Relaxed structures: GaSb/In0.625Al0.1875Ga0.1875As0.4375Sb0.5625 on GaSb(001)

Each layer is strained to the substrate's lattice, and an alloy is one quasirandom cell.

Bulk In0.625Al0.1875Ga0.1875As0.4375Sb0.5625, strained in its (001) plane (3 Al, 7 As, 3 Ga, 10 In and 9 Sb atoms), relaxed in r2SCAN+rVV10:
32
Lattice="8.6394 0 0 0 8.6394 0 0 0 12.495" pbc="T T T"
In 4.267 4.177 0.642
In 4.375 0.113 0.772
Ga 0.036 4.26 0.764
Al 8.537 0.05 0.895
As 6.541 0.093 2.301
Sb 6.542 4.27 2.27
Sb 2.074 0.139 2.408
Sb 2.083 4.162 2.4
In 6.558 6.592 3.815
In 2.105 6.468 3.926
In 6.532 2.092 4.02
Al 2.108 2.146 4.148
As 4.253 2.128 5.407
Sb 4.36 6.512 5.488
As 0.057 2.135 5.602
Sb 8.622 6.505 5.707
In 4.388 4.206 7.009
Ga 8.579 4.178 7.04
Ga 0.019 0.148 7.12
In 4.292 0.117 7.109
As 6.581 0.063 8.481
As 6.578 4.243 8.475
As 2.056 0.161 8.577
Sb 2.076 4.206 8.602
In 6.581 6.47 9.924
In 2.077 6.612 10.044
In 6.468 2.152 10.079
Al 2.196 2.05 10.159
As 4.253 2.098 11.519
Sb 4.356 6.506 11.604
Sb 0.064 2.116 11.747
Sb 8.615 6.504 11.865

A superlattice of the two layers (5 Al, 10 As, 28 Ga, 15 In and 38 Sb atoms), relaxed in r2SCAN:
96
Lattice="8.6394 0 0 0 8.6394 0 0 0 37.0741" pbc="T T T"
Ga 0.014 0.108 0.815
Ga 4.306 0.115 0.802
Ga 4.326 4.202 0.773
Ga 8.637 4.205 0.795
Sb 2.163 0.035 2.345
Sb 6.478 0.057 2.316
Sb 2.166 4.285 2.311
Sb 6.477 4.255 2.316
Ga 2.163 6.472 3.815
Ga 6.478 6.477 3.78
Ga 2.165 2.17 3.886
Ga 6.479 2.156 3.902
Sb 4.328 6.476 5.339
Sb 8.632 6.476 5.339
Sb 0.005 2.161 5.404
Sb 4.318 2.161 5.405
Ga 4.322 4.332 6.896
Ga 8.637 4.332 6.901
Ga 4.32 8.625 6.894
Ga 8.638 8.626 6.898
Sb 2.164 4.328 8.421
Sb 6.475 4.326 8.424
Sb 2.163 8.628 8.422
Sb 6.475 8.631 8.426
Ga 2.165 2.159 9.944
Ga 6.471 2.162 9.949
Ga 2.166 6.477 9.953
Ga 6.47 6.475 9.956
Sb 4.317 2.162 11.495
Sb 8.638 2.162 11.463
Sb 0 6.476 11.457
Sb 4.315 6.476 11.491
Ga 0.005 4.326 12.986
Ga 4.31 4.325 13.033
Ga 4.322 8.633 13.021
Ga 8.633 8.632 12.972
Sb 6.498 4.337 14.522
Sb 2.133 8.632 14.51
Sb 6.502 8.619 14.525
Sb 2.134 4.331 14.552
Ga 2.121 2.141 16.039
Ga 6.509 2.163 16.008
Ga 2.118 6.505 16.08
Ga 6.513 6.472 16.09
Sb 4.328 2.138 17.464
Sb 4.309 6.502 17.544
Sb 8.618 2.137 17.595
Sb 0.002 6.492 17.689
Ga 0.011 4.271 19.137
Al 8.552 0.042 19.24
In 4.279 4.282 19.198
In 4.377 0.04 19.281
As 6.591 0.064 20.716
Sb 6.585 4.307 20.735
Sb 2.039 0.138 20.83
Sb 2.027 4.17 20.828
In 6.606 6.61 22.287
In 6.543 2.083 22.425
In 2.068 6.473 22.357
Al 2.094 2.148 22.564
As 4.253 2.126 23.808
Sb 4.353 6.514 23.885
As 0.055 2.131 24.028
Sb 8.637 6.507 24.186
In 4.385 4.208 25.415
In 4.288 0.114 25.518
Ga 8.58 4.165 25.477
Ga 0.021 0.158 25.558
As 6.576 0.064 26.9
As 6.572 4.244 26.893
As 2.061 0.165 27
Sb 2.08 4.205 27.027
In 6.587 6.472 28.343
In 6.473 2.153 28.494
In 2.075 6.617 28.468
Al 2.196 2.048 28.578
As 4.255 2.092 29.916
Sb 4.359 6.509 30.014
Sb 0.066 2.113 30.173
Sb 8.615 6.507 30.298
In 4.262 4.169 31.518
In 4.388 0.119 31.666
Ga 0.041 4.257 31.689
Al 8.534 0.053 31.83
As 6.525 0.105 33.23
Sb 6.518 4.253 33.156
Sb 2.102 0.147 33.311
Sb 2.111 4.159 33.303
In 6.488 6.568 34.692
In 2.168 6.472 34.81
In 6.5 2.116 34.952
Al 2.147 2.147 35.053
As 4.248 2.146 36.421
As 0.078 2.146 36.455
Sb 4.359 6.49 36.476
Sb 8.614 6.486 36.485
